Relaxed surfaces of CoPt (C2/m)

Miller indices refer to the conventional cell with roughly a = 4.6 Å, b = 8.0 Å, c = 8.8 Å, beta = 100.1°. A slab's termination, or an adsorbate's site, needn't be the most stable one. Unless it was free, the lattice is the bulk crystal's, which may come from another functional.

A (001) slab (6 Co and 6 Pt atoms, net moment 14.2 μB), relaxed in r2SCAN:
12
Lattice="4.6231 0 0 -2.3019 4.0093 0 0 0 20.6036" pbc="T T F"
Pt 3.545 0.846 7.1
Pt -1.032 3.495 7.1
Co 1.228 2.121 7.214
Co 1.993 0.77 9.23
Co -0.325 2.112 9.23
Pt 1.994 3.443 9.286
Pt 1.149 1.984 11.317
Co 3.451 0.648 11.373
Co -1.156 3.315 11.373
Co 1.914 3.306 13.39
Pt 1.899 0.572 13.504
Pt -0.449 1.932 13.504

A (001) slab with O added as an adsorbate (18 Co, 1 O and 18 Pt atoms, net moment 43.3 μB), relaxed in r2SCAN with the first 18 atoms held:
37
Lattice="-6.9251 4.0093 0 -0.0193 -8.0187 0 0 0 20.6036" pbc="T T F"
Pt -1.098 -7.173 5.85
Pt -5.674 -4.523 5.85
Pt -1.051 -4.523 5.85
Pt -3.399 -3.164 5.85
Pt -3.353 -0.514 5.85
Pt -5.701 0.846 5.85
Co -3.414 -5.897 5.964
Co -5.716 -1.888 5.964
Co -1.093 -1.888 5.964
Co -0.344 -5.907 7.98
Pt -2.649 -4.575 8.036
Co -4.951 -3.239 7.98
Co -0.328 -3.239 7.98
Co -2.646 -1.897 7.98
Pt -4.951 -0.566 8.036
Pt -0.328 -0.566 8.036
Co -2.63 0.77 7.98
Co -4.948 2.112 7.98
Co -1.171 -7.35 10.108
Co -5.788 -4.655 10.121
Co -1.156 -4.704 10.104
Co -3.497 -3.364 10.141
Pt -5.754 -2.011 10.094
Pt -1.181 -2.014 10.077
Co -3.472 -0.687 10.111
Co -5.802 0.657 10.091
Pt -3.472 1.984 10.052
Co -2.69 -4.744 12.118
Co -0.407 -0.696 12.123
Pt -0.47 -6.077 12.238
Pt -0.409 -3.438 12.221
Pt -2.71 0.61 12.228
Pt -5.077 1.939 12.208
Pt -2.7 -2.071 12.321
Co -5.052 -0.627 12.255
Pt -5.068 -3.502 12.392
O -4.396 -1.862 13.453

A (001) slab with O added as an adsorbate (18 Co, 1 O and 18 Pt atoms, net moment 43.3 μB), relaxed in r2SCAN with the first 18 atoms held:
37
Lattice="-6.9251 4.0093 0 -0.0193 -8.0187 0 0 0 20.6036" pbc="T T F"
Pt -1.098 -7.173 5.85
Pt -5.674 -4.523 5.85
Pt -1.051 -4.523 5.85
Pt -3.399 -3.164 5.85
Pt -3.353 -0.514 5.85
Pt -5.701 0.846 5.85
Co -3.414 -5.897 5.964
Co -5.716 -1.888 5.964
Co -1.093 -1.888 5.964
Co -0.344 -5.907 7.98
Pt -2.649 -4.575 8.036
Co -4.951 -3.239 7.98
Co -0.328 -3.239 7.98
Co -2.646 -1.897 7.98
Pt -4.951 -0.566 8.036
Pt -0.328 -0.566 8.036
Co -2.63 0.77 7.98
Co -4.948 2.112 7.98
Co -1.176 -7.268 10.029
Co -5.799 -4.652 10.107
Co -1.164 -4.707 10.113
Co -3.479 -3.312 10.089
Pt -5.799 -1.995 10.087
Pt -1.156 -1.951 10.088
Co -3.455 -0.656 10.13
Co -5.793 0.684 10.076
Pt -3.463 1.985 10.073
Co -2.72 -4.663 12.101
Co -5.006 -0.689 12.134
Pt -4.996 -3.448 12.225
Pt -0.407 -3.449 12.21
Pt -2.758 -2.072 12.233
Pt -5.065 1.924 12.223
Co -0.332 -0.821 12.292
Pt -2.762 0.636 12.337
Pt -0.396 -6.048 12.38
O -1.079 0.372 13.472

A (001) slab with O added as an adsorbate (18 Co, 1 O and 18 Pt atoms, net moment 43.2 μB), relaxed in r2SCAN with the first 18 atoms held:
37
Lattice="-6.9251 4.0093 0 -0.0193 -8.0187 0 0 0 20.6036" pbc="T T F"
Pt -1.098 -7.173 5.85
Pt -5.674 -4.523 5.85
Pt -1.051 -4.523 5.85
Pt -3.399 -3.164 5.85
Pt -3.353 -0.514 5.85
Pt -5.701 0.846 5.85
Co -3.414 -5.897 5.964
Co -5.716 -1.888 5.964
Co -1.093 -1.888 5.964
Co -0.344 -5.907 7.98
Pt -2.649 -4.575 8.036
Co -4.951 -3.239 7.98
Co -0.328 -3.239 7.98
Co -2.646 -1.897 7.98
Pt -4.951 -0.566 8.036
Pt -0.328 -0.566 8.036
Co -2.63 0.77 7.98
Co -4.948 2.112 7.98
Pt -1.172 -2.024 10.049
Co -1.186 -4.711 10.118
Co -3.495 -3.374 10.118
Pt -5.799 -2.031 10.052
Co -3.479 -0.636 10.137
Co -5.744 0.676 10.137
Pt -3.469 1.994 10.079
Co -1.201 0.637 10.153
Co -5.775 3.285 10.154
Co -5.048 -0.733 12.127
Co -0.399 -0.689 12.133
Pt -0.428 -6.061 12.243
Co -2.659 -4.593 12.21
Pt -5.044 -3.389 12.244
Pt -0.394 -3.403 12.217
Pt -2.755 -2.036 12.217
Pt -2.692 0.544 12.398
Pt -5.113 1.946 12.398
O -3.359 -5.8 13.402
